Relaxed structures from a DFT study of a free-standing (110) film of 4 cation layers cut from tetragonal (P42/nmc) Hf0.5Zr0.5O2; indexed on a 3.6 × 3.6 × 5.2 Å cell, Hf and Zr in alternate planes, with 2 H2O taken up on each face per 26 Å² cell

They can include metastable forms, forms that only their symmetry keeps from distorting, and reference structures, such as a clean host or a free molecule. Many lattices were held, and may come from another functional. Learned potentials proposed many of the starting structures, and made any amorphous part.

A film (8 H, 4 Hf, 20 O and 4 Zr atoms), relaxed in r2SCAN+rVV10:
36
Lattice="5.0625 0 0 0 5.1806 0 0 0 25.7" pbc="T T F"
H 1.191 1.23 7.009
H 1.285 3.796 6.994
H 2.8 2.398 7.719
H 4.799 4.986 7.736
O 1.575 3.444 7.839
O 0.925 0.875 7.861
O 3.467 1.703 7.939
O 4.141 4.278 7.946
Zr 2.568 0 9.055
Hf 5.026 2.593 9.059
O 3.884 1.047 10.319
O 1.343 1.535 10.279
O 3.705 3.621 10.322
O 1.181 4.108 10.26
Hf 2.534 2.55 11.596
Zr 0.008 5.145 11.584
O 1.273 1.018 12.851
O 3.805 1.522 12.85
O 1.273 3.594 12.85
O 3.805 4.097 12.851
Hf 0.014 2.549 14.105
Zr 2.539 5.145 14.117
O 3.726 1.046 15.383
O 1.205 1.534 15.422
O 3.904 3.62 15.379
O 1.366 4.107 15.44
Hf 2.584 2.592 16.642
Zr 5.042 5.179 16.646
O 1.622 0.874 17.84
O 4.142 1.702 17.762
O 3.469 4.277 17.755
O 0.973 3.443 17.861
H 4.81 2.397 17.982
H 2.811 4.985 17.966
H 1.356 1.23 18.692
H 1.262 3.796 18.706
